Relaxed surfaces of BaIn2O4 (P21/c)

Miller indices refer to the conventional cell with roughly a = 10.6 Å, b = 5.9 Å, c = 14.7 Å, beta = 110.0°. A slab's termination, or an adsorbate's site, needn't be the most stable one. Unless it was free, the lattice is the bulk crystal's, which may come from another functional.

A (014) slab (32 Ba, 64 In and 128 O atoms), relaxed in r2SCAN with the first 88 atoms held:
224
Lattice="10.4238 0 0 -4.966 27.0546 0 0 0 27.5744" pbc="T T F"
O 1.44 8.72 11.865
O 6.461 4.925 11.952
O 6.695 15.204 12.058
O -3.575 25.524 12.075
In 5.445 6.728 12.229
In 3.04 10.085 12.227
In 2.472 16.912 12.242
In 2.962 20.259 12.227
In 0.557 23.651 12.204
In 10.354 0.045 12.285
Ba 6.91 0.073 12.338
In 4.955 3.341 12.267
Ba 1.03 3.409 12.26
In 8.01 3.441 12.311
Ba 9.079 6.819 12.31
Ba 6.802 10.126 12.325
In 7.871 13.504 12.325
Ba -1.453 16.872 12.297
In 5.527 16.901 12.35
Ba 6.596 20.284 12.347
Ba 4.319 23.716 12.289
In 2.986 0.033 12.394
In 2.418 6.86 12.408
In 0.013 10.218 12.406
Ba 4.427 13.536 12.376
In 0.503 13.604 12.368
In -0.065 20.349 12.431
In -2.47 23.741 12.408
O 9.187 1.741 12.577
O 4.067 18.476 12.56
O -1.003 12.02 12.683
O 4.017 8.225 12.771
O 3.896 5.237 13.177
O -0.921 22.18 13.235
O 4.084 1.623 13.285
O -1.109 25.353 13.383
O 3.978 15.855 13.463
O 4.238 21.383 13.522
O 4.078 11.229 13.597
O 4.212 26.027 13.631
O 9.161 4.593 13.728
O -1.103 14.669 13.698
O 6.55 2.845 13.783
O 6.721 7.297 13.846
O -1.092 9.046 13.791
O -1.043 18.956 13.778
O 1.534 19.989 13.796
O 6.704 12.918 13.944
O 1.595 24.276 13.876
O 1.38 0.662 13.977
O 6.678 17.563 14.052
O -3.486 23.09 14.112
O 1.601 13.592 14.191
O 1.374 10.267 14.29
O 1.413 16.765 14.339
O 1.562 6.654 14.398
O 1.44 3.665 14.804
O 1.495 26.925 14.892
O 6.695 10.149 14.997
O -3.575 20.47 15.014
In 0.557 18.596 15.144
In 5.445 1.673 15.168
Ba 9.079 1.765 15.249
In 3.04 5.03 15.166
Ba -1.453 11.817 15.236
In 2.472 11.857 15.181
In 2.962 15.204 15.166
Ba 4.319 18.661 15.228
In 5.388 22.044 15.224
In -0.011 25.341 15.206
Ba -3.936 25.409 15.199
In 3.044 25.441 15.25
In 2.418 1.806 15.347
Ba 6.802 5.071 15.264
In 0.013 5.163 15.345
In 7.871 8.45 15.264
In 0.503 8.549 15.307
Ba 4.427 8.481 15.315
In 5.527 11.846 15.289
Ba 6.596 15.229 15.286
In -2.47 18.686 15.348
In -1.98 22.033 15.333
Ba 1.944 22.073 15.277
In -0.065 15.294 15.37
O 4.067 13.421 15.499
O 4.221 23.741 15.516
O -1.003 6.965 15.622
O 4.017 3.17 15.71
O 4.116 2.147 8.184
O 7.178 13.148 8.195
O 6.513 17.536 8.224
O 0.975 0.68 8.277
O 6.254 7.478 8.304
O -3.328 23.281 8.33
O 1.6 6.114 8.391
O 0.978 10.831 8.414
O 1.31 20.335 8.593
O 1.178 23.657 8.687
Ba -1.311 21.938 8.806
O 1.593 26.68 8.834
O 1.362 13.864 8.893
O 1.776 16.819 8.982
Ba 4.422 18.576 9.054
Ba 9.422 1.659 9.23
In 2.353 1.855 9.225
Ba 1.069 8.502 9.243
O 6.415 10.101 9.225
Ba -1.174 11.987 9.171
In 5.836 12.063 9.21
O -3.715 20.375 9.163
Ba 6.664 5.22 9.324
O 9.07 6.859 9.333
In 7.839 8.516 9.343
Ba 6.828 15.372 9.339
O 3.949 23.359 9.327
In 5.393 1.291 9.437
O 1.077 3.51 9.385
In -0.065 5.256 9.385
In -2.658 18.627 9.415
In 5.748 22.176 9.408
In 2.986 25.168 9.351
Ba -3.605 25.539 9.367
In 2.296 11.881 9.459
O 4.004 13.123 9.537
In 2.966 15.069 9.527
O -0.98 17.183 9.515
In 2.266 21.95 9.493
In 4.947 8.495 9.552
In 0.184 15.461 9.575
In 0.657 18.649 9.563
In 2.778 5.078 9.703
In 0.141 25.202 9.658
O 3.62 10.044 10.132
O 8.891 4.145 10.445
O 4.057 6.653 10.416
O 3.935 20.853 10.364
O 4.351 26.364 10.421
O -0.849 26.894 10.423
O 4.28 16.238 10.543
O -1.231 9.63 10.61
O -1.048 19.794 10.56
O 3.561 3.454 10.701
O -1.046 14.219 10.784
O -1.031 23.824 10.775
O 6.449 2.293 10.9
O 6.613 7.916 10.995
O 1.532 1.075 11.143
O 6.566 12.371 11.132
O 1.775 24.919 11.089
O 1.154 5.787 11.193
O 6.843 17.996 11.159
O -3.928 22.665 11.308
O 1.562 15.215 11.385
O 1.622 11.783 11.536
O 1.44 18.608 11.496
O 1.452 21.786 11.54
O 3.836 0.108 16.039
O -0.96 17.159 16.034
O -0.948 20.337 16.079
O -1.07 23.731 16.189
O 4.42 16.28 16.266
O 4.304 6.103 16.382
O 3.925 10.816 16.432
O 4.073 20.949 16.416
O 4.35 26.574 16.442
O -1.283 14.026 16.486
O 9.268 3.975 16.58
O -0.992 9.598 16.674
O 1.523 15.121 16.799
O 1.538 24.726 16.79
O 1.896 8.437 16.873
O 6.689 2.26 16.964
O 1.54 19.152 17.014
O -3.788 22.707 17.031
O 6.99 7.745 17.129
O 1.401 5.238 17.158
O 1.341 12.051 17.151
O 6.565 12.581 17.154
O 6.98 18.092 17.21
O 1.838 1.847 17.442
In 2.68 6.812 17.872
In 0.35 13.743 17.916
In 0.511 3.396 18.022
In -0.165 20.296 18.011
In 0.308 23.484 18
In -2.475 23.876 18.047
O -3.512 25.823 18.038
In 3.162 0.01 18.115
In 0.065 10.599 18.138
In -1.774 16.995 18.081
O 1.472 21.762 18.059
In 8.043 3.375 18.231
O 6.811 5.031 18.242
In 5.523 6.634 18.19
O 4.38 8.38 18.19
Ba 4.096 13.406 18.208
In -2.494 13.777 18.224
O 6.966 15.586 18.247
In 5.167 16.77 18.166
In 3.15 20.318 18.159
Ba 4.088 23.574 18.236
O 9.466 1.79 18.349
Ba 4.389 3.389 18.332
Ba -1.207 6.671 18.25
In 3.105 10.036 18.35
Ba 6.46 10.231 18.345
O 4.206 18.57 18.412
In 5.08 26.882 18.365
Ba 1.666 26.959 18.403
Ba 6.494 20.369 18.52
O -1.284 22.126 18.593
O -1.102 12.265 18.741
O -0.87 25.081 18.681
Ba 1.803 17.007 18.768
O -0.686 15.288 18.887
O -0.818 18.61 18.981
O 4.48 1.06 19.16
O 3.858 5.776 19.183
O 3.82 15.664 19.245
O -0.797 4.412 19.27
O 4.483 11.211 19.297
O 1.342 9.743 19.39
O 4.403 21.409 19.351
O 3.738 25.797 19.38

A (11-2) slab (24 Ba, 48 In and 96 O atoms), relaxed in r2SCAN with the first 66 atoms held:
168
Lattice="11.9517 0 0 1.8995 15.6623 0 0 0 29.5544" pbc="T T F"
O 11.854 2.853 12.193
O 6.766 11.295 12.181
Ba 7.221 7.997 12.328
Ba 0.26 0.197 12.383
O 7.962 5.435 12.523
O 3.029 12.757 12.603
Ba 8.831 2.333 12.744
Ba 3.77 10.195 12.799
O 4.225 6.897 12.945
O 11.088 15.339 12.933
Ba 5.33 4.547 13.076
Ba 12.219 12.41 13.133
O 5.713 0.648 13.266
O 1.66 4.707 13.333
O 12.379 9.832 13.312
O 9.172 10.713 13.611
In 2.163 6.737 13.722
In 9.114 14.546 13.684
In 3.548 1.196 13.918
In 10.496 9.008 13.884
O 4.689 14.949 14.123
In 11.982 3.332 14.259
O 10.401 4.694 14.334
O 6.002 9.25 14.307
In 6.958 11.161 14.256
O 9.443 7.358 14.543
In 8.334 5.33 14.567
In 3.27 13.195 14.626
O 13.558 14.442 14.582
O 1.776 2.176 14.697
O 7.703 13.318 14.698
O 10.712 1.699 14.795
O 7.47 3.361 14.759
O 2.972 8.561 14.776
O 5.158 12.161 14.779
O 4.455 2.883 14.857
O 12.379 7.404 14.856
In 4.86 7.527 14.928
O 6.524 6.28 14.972
O 10.638 13.364 15.011
In 11.747 15.392 14.987
O 7.781 0.366 15.221
O 2.128 11.471 15.248
In 6.2 1.727 15.295
In 1.172 9.56 15.299
O 3.441 5.773 15.432
In 2.682 3.864 15.636
In 9.586 11.714 15.67
In 5.967 13.985 15.832
In 10.968 6.176 15.87
O 10.909 10.009 15.943
O 4.571 0.353 16.222
O 7.703 10.89 16.242
O 12.469 4.411 16.288
Ba 7.863 8.312 16.422
Ba 0.901 0.513 16.478
O 8.994 5.382 16.621
O 3.905 13.825 16.609
Ba 9.351 2.727 16.811
Ba 4.361 10.527 16.756
O 5.102 7.965 16.951
O 12.12 15.287 17.031
Ba 5.971 4.862 17.171
Ba 12.861 12.725 17.227
O 6.328 2.207 17.361
O 1.364 9.427 17.373
O 10.556 2.62 7.995
Ba 10.274 5.116 8.04
O 1.667 12.569 8.498
Ba 13.548 15.389 8.485
O 6.911 4.254 8.591
Ba 8.102 2.07 8.658
Ba 3.052 9.977 8.703
O 3.019 7.448 9.058
O 10.446 13.815 9.102
O 4.541 2.056 9.318
O 11.857 8.142 9.39
In 11.836 12.232 9.482
In 5.069 4.063 9.641
O 9.096 6.594 9.704
O 7.724 12.159 9.708
In 1.384 6.508 9.774
In 2.949 0.812 9.937
O 1.315 2.101 9.871
O 12.141 4.878 9.864
In 9.821 8.521 9.897
O 4.507 11.778 9.935
In 8.381 14.07 9.857
In 11.249 2.752 9.992
In 6.251 10.69 10.194
O 3.487 14.852 10.174
O 6.576 15.162 10.333
O 7.324 0.322 10.39
O 10.401 0.813 10.365
O 9.419 3.765 10.41
In 7.741 5.072 10.416
O 8.109 9.557 10.398
O 3.244 4.872 10.541
O 10.769 10.78 10.506
In 2.738 12.787 10.46
O 5.818 5.923 10.602
O 5.019 9.044 10.698
O 1.77 10.717 10.719
In 4.135 7.094 10.811
O 12.692 13.626 10.898
In 11 14.926 10.9
In 5.576 1.271 11.189
O 6.44 3.151 11.19
In 12.392 9.215 11.278
In 1.892 3.537 11.475
In 8.888 11.341 11.462
O 1.647 7.443 11.697
O 9.271 13.449 11.821
O 3.265 1.801 11.912
O 10.45 8.336 11.896
Ba 10.736 5.755 12.005
Ba 5.614 13.603 12.089
Ba 2.516 7.119 17.465
Ba 9.346 14.967 17.55
O 2.966 3.259 17.643
O 10.811 7.273 17.734
O 9.632 12.386 17.659
O 6.483 13.278 17.857
In 4.339 1.523 18.08
In 11.194 9.38 18.093
In 7.69 11.507 18.277
O 11.743 1.909 18.364
In 0.654 3.789 18.365
In 9.082 5.796 18.655
O 7.39 7.096 18.656
In 3.995 13.628 18.743
O 6.36 10.004 18.836
O 3.112 11.678 18.856
O 2.987 0.188 19.014
O 9.313 9.942 19.048
O 2.312 14.799 18.952
O 8.764 1.294 19.144
In 5.392 7.935 19.094
In 12.341 15.65 19.139
O 7.782 4.246 19.19
O 10.858 4.737 19.164
O 1.554 5.56 19.221
O 11.973 11.165 19.156
O 4.643 5.87 19.38
In 1.879 10.031 19.361
In 6.933 2.308 19.563
In 3.282 4.247 19.618
O 3.623 8.944 19.619
O 6.041 0.181 19.69
O 4.916 2.958 19.683
In 11.701 6.652 19.697
In 10.261 12.201 19.658
O 12.357 8.563 19.846
In 6.746 14.214 19.78
In 1.162 0.997 19.913
O 10.986 14.128 19.851
In 8.246 8.49 20.072
O 1.69 3.003 20.236
O 8.225 12.58 20.164
O 9.635 6.907 20.453
O 5.111 13.274 20.497
Ba 10.08 2.99 20.896
Ba 5.078 10.745 20.851
O 11.271 0.805 20.963
Ba 6.534 5.333 21.069
O 6.464 8.153 21.056
Ba 9.808 15.606 21.514
O 7.626 2.439 21.559

A (11-1) slab (24 Ba, 48 In and 96 O atoms), relaxed in r2SCAN:
168
Lattice="11.9517 0 0 4.76 13.8589 0 0 0 31.1259" pbc="T T F"
O 4.407 11.261 7.869
O 7.952 7.244 8.732
O 10.867 8.132 8.7
In 14.502 11.032 8.694
Ba 16.621 13.805 8.727
In 6.128 6.422 8.821
In 9.084 9.133 8.776
O 13.287 12.711 8.823
Ba 1.791 4.066 8.963
O 7.504 10.361 9.009
O 10.544 10.867 9.041
O 10.956 3.462 9.131
O 4.24 5.654 9.107
O 5.001 8.322 9.334
In 5.524 10.421 9.442
Ba 8.348 2.495 9.526
O 13.823 9.296 9.525
In 3.082 7.467 9.577
O 3.98 2.735 9.716
In 11.32 12.604 9.71
Ba 10.259 5.976 9.804
O 13.282 6.345 9.775
O 6.875 4.753 9.985
In 11.706 9.39 10.206
O 6.56 13.3 10.183
O 15.58 11.806 10.412
O 9.606 13.678 10.394
In 3.049 1.053 10.465
O 10.486 0.824 10.696
O 1.369 2.297 10.827
O 7.462 0.433 10.886
In 4.878 4.242 10.86
In 13.944 13.06 10.947
O 9.515 9.117 10.957
In 11.253 2.787 11.102
Ba 8.413 11.486 11.216
O 12.195 11.334 11.33
Ba 6.895 7.992 11.426
O 5.897 10.417 11.596
O 9.29 3.427 11.711
O 3.141 7.452 11.686
In 13.274 6.396 11.916
In 5.682 0.931 11.961
O 12.25 4.611 11.987
O 6.201 2.914 12.073
O 12.002 8.15 12.13
In 7.669 4.692 12.15
O 8.943 6.437 12.215
Ba 15.092 9.96 12.2
O 3.275 4.594 12.322
O 5.82 5.744 12.383
Ba 5.16 13.339 12.456
O 3.456 1.272 12.659
In 1.831 3.117 12.801
In 9.867 8.337 12.828
O 13.993 12.766 13
O 11.821 2.085 13.18
In 4.059 6.501 13.304
In 12.013 11.73 13.459
Ba 8.949 1.503 13.594
O 10.537 13.494 13.624
O 8.045 9.08 13.674
O 5.078 8.341 13.826
In 6.19 10.205 13.766
O 7.595 11.933 13.792
Ba 10.609 4.962 13.924
O 13.719 6.716 14.134
O 10.68 10.186 14.066
O 7.893 4.403 14.249
O 4.526 11.37 14.187
O 13.585 10.206 14.319
In 12.429 8.469 14.379
In 8.325 13.781 14.392
Ba 5.272 3.447 14.52
O 10.565 7.419 14.611
In 14.678 12.137 14.936
O 1.72 3.45 14.959
Ba 7.204 6.913 15.059
O 4.226 5.717 15.233
In 8.868 10.473 15.228
In 11.968 1.888 15.294
O 10.719 0.191 15.405
O 1.772 0.638 15.367
O 12.597 12.666 15.374
O 7.464 1.774 15.721
In 6.214 0.077 15.832
O 4.458 1.327 15.758
O 10.345 3.158 15.752
In 2.123 5.351 15.898
O 6.764 10.107 15.893
Ba 3.787 8.911 16.067
In 8.264 3.687 16.19
O 9.271 12.374 16.166
O 12.377 8.405 16.515
Ba 5.719 12.377 16.606
In 2.665 2.043 16.734
In 10.513 7.355 16.747
O 9.357 5.617 16.807
O 6.464 4.454 16.939
O 15.049 11.421 16.877
O 9.223 9.107 16.992
O 12.262 5.637 17.06
Ba 12.333 10.862 17.202
O 3.396 3.891 17.334
O 5.913 7.482 17.299
In 4.801 5.618 17.36
Ba 9.233 0.462 17.532
O 12.406 2.33 17.502
O 2.946 6.744 17.452
In 10.929 4.093 17.667
In 6.931 9.323 17.822
O 11.122 13.739 17.946
O 8.949 3.058 18.126
In 13.075 7.487 18.298
In 9.16 12.707 18.325
O 2.775 0.693 18.467
Ba 5.83 2.484 18.67
O 5.171 10.08 18.743
O 7.716 11.23 18.804
Ba 7.85 5.864 18.926
O 13.999 9.387 18.91
O 10.941 7.674 18.996
In 15.274 11.132 18.975
O 10.692 11.213 19.139
O 4.789 12.91 19.053
In 0.548 1.034 19.165
In 9.668 9.428 19.21
O 7.85 8.371 19.439
O 13.653 12.396 19.415
O 5.093 5.407 19.53
Ba 4.096 7.832 19.7
O 10.747 4.49 19.796
Ba 2.578 4.338 19.91
In 11.69 13.036 20.024
O 10.72 1.532 20.24
In 8.998 2.764 20.179
O 13.427 6.707 20.169
In 6.112 11.582 20.266
O 9.622 13.527 20.299
O 7.697 1.14 20.43
In 3.181 0.912 20.661
O 1.384 2.146 20.732
O 7.362 4.018 20.714
O 4.431 2.523 20.943
In 11.236 6.434 20.92
O 4.115 11.071 21.141
Ba 12.683 9.847 21.322
In 11.622 3.22 21.416
O 9.661 9.479 21.351
O 7.011 13.088 21.41
In 7.908 8.356 21.548
O 9.12 6.528 21.601
Ba 14.594 13.329 21.599
In 5.467 5.403 21.683
O 5.989 7.502 21.792
O 6.75 10.17 22.019
O 11.986 12.361 21.995
O 12.398 4.957 22.085
O 3.487 5.463 22.116
Ba 9.199 11.758 22.162
O 9.656 3.113 22.303
In 13.858 6.691 22.35
In 4.863 9.402 22.305
Ba 6.321 2.019 22.399
In 8.44 4.792 22.432
O 12.076 7.692 22.426
O 3.038 8.58 22.393
O 6.584 4.563 23.257

A (21-2) slab (24 Ba, 48 In and 96 O atoms), relaxed in r2SCAN with the first 64 atoms held:
168
Lattice="14.6536 0 0 -3.8824 15.1768 0 0 0 26.8703" pbc="T T F"
O 12.186 0.687 11.44
In 12.327 2.766 11.442
In 3.059 10.294 11.392
O 5.162 9.824 11.516
O 5.609 14.364 11.627
In 2.327 6.245 11.701
O 2.468 8.324 11.703
In 7.713 13.893 11.751
O -0.224 2.732 11.928
O 2.499 4.097 12.002
O 3.856 1.022 12.075
In 7.2 9.716 12.15
O 9.898 13.213 12.077
In 1.815 2.131 12.153
O 7.712 7.423 12.152
O 7.353 11.831 12.274
O 4.512 6.052 12.431
In 6.532 5.624 12.477
O -2.327 10.958 12.465
In -2.736 13.248 12.506
O 8.055 4.147 12.698
O 1.213 0.209 12.872
Ba 1.1 12.803 12.949
In 5.721 1.459 13
Ba 10.368 5.272 12.997
O 12.686 7.399 13.045
In 11.107 9.009 12.968
O 2.887 14.692 12.954
O 9.242 9.999 13.225
Ba 9.621 1.196 13.336
Ba 0.353 8.729 13.289
O 11.736 2.83 13.436
O 2.918 10.686 13.435
Ba 5.032 12.32 13.535
O 5.412 3.517 13.646
Ba -0.353 4.787 13.581
O 1.968 6.117 13.825
Ba 13.554 0.713 13.921
In 3.547 4.507 13.902
Ba 4.286 8.244 13.873
In 8.932 12.057 13.87
O 7.884 14.001 13.917
O -1.213 13.307 13.998
O 6.599 9.369 14.172
In 2.736 0.269 14.365
O 2.327 2.558 14.405
O 10.142 7.464 14.44
In 8.122 7.892 14.393
O 7.3 1.685 14.596
In 7.453 3.8 14.721
O 6.941 6.093 14.718
In -1.815 11.386 14.718
O 4.756 0.303 14.794
O 10.798 12.494 14.795
O 12.155 9.419 14.869
O 0.224 10.784 14.942
In 3.059 14.8 15.119
O 12.186 5.192 15.167
In 12.327 7.271 15.169
O 5.162 14.329 15.243
O 9.492 3.693 15.354
In 2.327 10.75 15.428
O 2.468 12.829 15.43
In 11.595 3.222 15.478
O 2.101 3.419 7.799
O 6.158 10.039 7.807
In 2.631 1.556 7.979
In 7.762 8.947 7.963
O 6.889 7.015 8.131
O -1.025 14.742 8.172
O 9.669 8.339 8.338
In -1.937 12.854 8.512
O 10.798 13.364 8.489
O 7.681 3.135 8.556
In 7.496 5.184 8.575
O -0.239 11.671 8.689
O 4.605 1.667 8.839
In 6.557 1.296 8.932
O 12.216 6.538 8.986
O 4.153 15.097 8.987
In 11.63 8.62 9.069
Ba 10.503 0.704 9.243
O 12.485 3.043 9.221
Ba 1.178 8.292 9.231
O 2.821 10.286 9.225
O 11.823 10.685 9.184
Ba 0.321 4.108 9.49
In 11.202 4.692 9.48
Ba 5.643 11.874 9.488
O 2.893 6.288 9.636
Ba 4.864 8.044 9.577
In 1.624 12.067 9.558
O 9.261 5.539 9.735
O 7.736 13.548 9.657
Ba 4.09 4.017 9.919
Ba 9.51 11.625 9.9
Ba 14.323 0.09 9.987
O 1.924 1.496 10.076
O 1.524 14.12 10.136
O -1.135 8.747 10.226
O 7.843 9.349 10.152
In -0.313 15.129 10.259
O 6.532 4.898 10.441
In 8.942 7.559 10.359
In -1.211 10.863 10.597
O 10.126 2.961 10.724
O -1.551 13.298 10.728
In 8.099 3.355 10.764
O 3.433 12.365 10.93
In -1.683 6.867 11.031
In 3.592 14.479 10.987
O 6.925 1.625 11.094
O 0.283 6.209 11.15
O 10.821 8.064 11.075
O 0.804 10.876 11.23
O 12.241 4.921 11.339
O 2.412 8.595 15.531
O 13.85 2.64 15.64
O -0.283 7.307 15.721
O 3.833 5.452 15.795
In 1.683 6.649 15.839
O 7.729 11.891 15.777
O 11.221 1.151 15.94
In 7.179 14.214 15.884
O 1.551 0.218 16.143
In 6.555 10.161 16.106
O 4.527 10.556 16.147
In 1.211 2.653 16.273
O 8.122 8.618 16.43
In 5.712 5.957 16.512
O 1.135 4.769 16.645
In 11.084 13.564 16.612
O 6.81 4.167 16.719
O 9.247 14.573 16.735
O -1.924 12.02 16.794
Ba 0.33 13.426 16.884
Ba 5.143 1.891 16.97
Ba 10.564 9.499 16.951
O 5.392 7.977 17.135
O 11.76 7.228 17.234
O 3.035 15.145 17.214
In 13.03 1.449 17.312
Ba 9.789 5.472 17.293
Ba 9.01 1.642 17.382
In 3.452 8.824 17.39
Ba -0.321 9.408 17.381
O 11.832 3.23 17.645
Ba -1.178 5.224 17.64
O 2.169 10.473 17.649
Ba 4.151 12.812 17.628
O 2.83 2.831 17.687
In 3.023 4.896 17.801
O 2.438 6.978 17.884
In 8.096 12.22 17.938
O 6.619 13.596 17.884
O 10.049 11.849 18.031
O 0.239 1.845 18.181
In 7.158 8.332 18.295
O 6.972 10.381 18.314
O 3.855 0.152 18.382
In 1.937 0.662 18.359
O 4.985 5.177 18.532
O 7.764 6.501 18.739
O -2.857 13.951 18.699
In 6.892 4.569 18.907
In -2.631 11.96 18.892
O 8.496 3.477 19.063
O -2.101 10.097 19.071

A (21-1) slab (24 Ba, 48 In and 96 O atoms), relaxed in r2SCAN with the first 62 atoms held:
168
Lattice="15.6137 0 0 7.6946 13.6456 0 0 0 27.296" pbc="T T F"
Ba 13.892 2.077 11.468
O 16.028 9.351 11.519
Ba 17.273 4.49 11.616
Ba 4.91 6.839 11.79
O 6.155 1.977 11.887
Ba 8.291 9.251 11.938
O 12.784 7.171 11.97
In 7.244 0.312 12.438
O 6.789 11.317 12.367
In 11.408 11.547 12.444
O 19.834 12.614 12.376
O 10.814 9.422 12.545
O 9.366 0.78 12.561
In 10.58 2.791 12.579
O 4.111 3.926 12.557
In 13.884 5.429 12.615
O 15.712 6.421 12.607
O 18.651 9.474 12.599
O 7.982 6.554 12.744
In 17.23 7.838 12.788
In 20.503 10.423 12.769
In 4.082 1.703 12.941
O 12.101 4.243 12.883
In 8.209 12.875 12.883
O 1.788 1.175 12.968
O 14.927 11.888 12.955
O 12.447 13.337 13.122
Ba 7.152 3.917 13.363
O 14.848 3.507 13.462
Ba 10.533 6.331 13.512
O 5.83 8.642 13.485
O 18.542 6.463 13.811
Ba 13.839 8.774 13.784
O 9.524 11.598 13.834
Ba 17.22 11.188 13.933
O 11.925 1.767 14.174
O 14.89 0.284 14.328
O 9.445 3.217 14.341
In 16.163 2.229 14.413
O 12.271 10.862 14.413
In 20.291 13.402 14.355
In 3.869 4.682 14.527
In 7.142 7.267 14.508
O 16.39 8.551 14.552
O 7.312 0.679 14.735
O 5.721 5.631 14.697
O 8.66 8.683 14.689
In 10.489 9.676 14.681
O 20.261 11.179 14.739
In 13.792 12.314 14.717
O 13.559 5.683 14.751
In 9.433 1.147 14.858
O 4.538 2.491 14.92
In 12.964 3.558 14.852
O 17.583 3.787 14.929
O 11.588 7.934 15.326
Ba 16.082 5.853 15.358
O 18.218 13.127 15.409
Ba 19.462 8.266 15.506
Ba 7.1 10.615 15.681
O 8.344 5.754 15.777
Ba 10.48 13.028 15.828
Ba 6.144 5.5 8.144
O 11.646 11.766 8.068
Ba 2.698 2.947 8.171
O 10.493 3.014 8.219
O 16.618 5.317 8.525
O 4.779 7.622 8.471
O 2.049 0.137 8.646
O 8.763 5.889 8.571
In 11.781 1.54 8.691
O 5.508 2.677 8.653
O 13.425 2.874 8.66
In 12.812 10.294 8.686
O 17.454 8.621 8.764
O 14.887 10.884 8.812
O 9.819 0.3 8.89
In 15.094 3.971 8.948
In 18.396 6.779 8.927
In 9.191 7.862 8.918
In 16.294 12.376 8.945
In 9.702 11.718 9.025
O 12.793 8.308 9.054
In 5.907 9.226 9.116
O 7.224 10.895 9.164
O 10.08 9.638 9.291
Ba 4.908 0.156 9.381
O 3.772 4.947 9.382
Ba 8.407 2.466 9.462
Ba 11.54 4.827 9.619
O 20.253 13.431 9.581
O 16.407 2.689 9.946
Ba 15.165 7.443 9.875
O 7.294 7.857 9.905
In 21.673 12.158 10.434
O 14.926 13.178 10.415
In 18.094 9.613 10.481
O 20.298 10.205 10.499
In 1.63 0.835 10.589
In 5.008 3.42 10.567
O 6.505 4.885 10.646
O 14.186 4.878 10.572
O 17.385 11.623 10.589
O 10.113 7.104 10.692
O 3.49 1.873 10.763
In 8.349 5.835 10.806
O 11.35 1.883 10.862
In 11.699 8.529 10.869
O 12.802 10.608 10.928
O 18.105 7.151 10.98
In 18.513 13.433 10.984
O 15.354 0.023 11.084
In 14.9 11.025 11.054
O 10.033 12.364 11.063
O 9.37 4.074 11.356
O 15.003 11.031 15.94
O 1.324 1.436 16.212
O 14.34 2.741 16.234
In 9.472 4.08 16.242
In 5.859 1.671 16.312
O 6.267 7.954 16.316
O 11.571 4.497 16.368
In 12.673 6.575 16.427
O 13.022 13.222 16.434
In 16.023 9.27 16.49
O 20.882 13.232 16.533
O 14.26 8.001 16.604
In 15.048 0.624 16.707
O 6.987 3.481 16.707
O 10.186 10.227 16.724
O 17.867 10.219 16.651
In 19.364 11.685 16.729
O 4.074 4.9 16.797
In 6.279 5.491 16.816
O 9.446 1.927 16.881
In 2.699 2.946 16.862
O 7.965 12.415 17.35
O 17.078 7.248 17.391
Ba 9.207 7.662 17.421
O 4.12 1.674 17.715
Ba 12.832 10.277 17.677
Ba 15.965 12.639 17.834
Ba 11.769 1.303 17.915
O 20.6 10.158 17.914
O 14.292 5.467 18.005
O 17.148 4.21 18.132
In 18.465 5.879 18.18
O 11.579 6.797 18.242
In 14.671 3.386 18.271
In 9.278 11.134 18.348
O 6.859 1.159 18.406
In 8.078 2.728 18.351
In 15.181 7.243 18.378
In 5.976 8.326 18.369
O 9.486 4.221 18.484
O 6.918 6.483 18.532
O 14.629 1.323 18.65
In 11.56 4.811 18.61
O 10.948 12.231 18.636
O 18.864 12.428 18.643
In 12.592 13.565 18.605
O 15.609 9.216 18.725
O 19.593 7.482 18.825
O 7.754 9.788 18.771
O 13.88 12.091 19.077
Ba 21.674 12.158 19.125
O 12.726 3.339 19.228
Ba 18.229 9.605 19.152
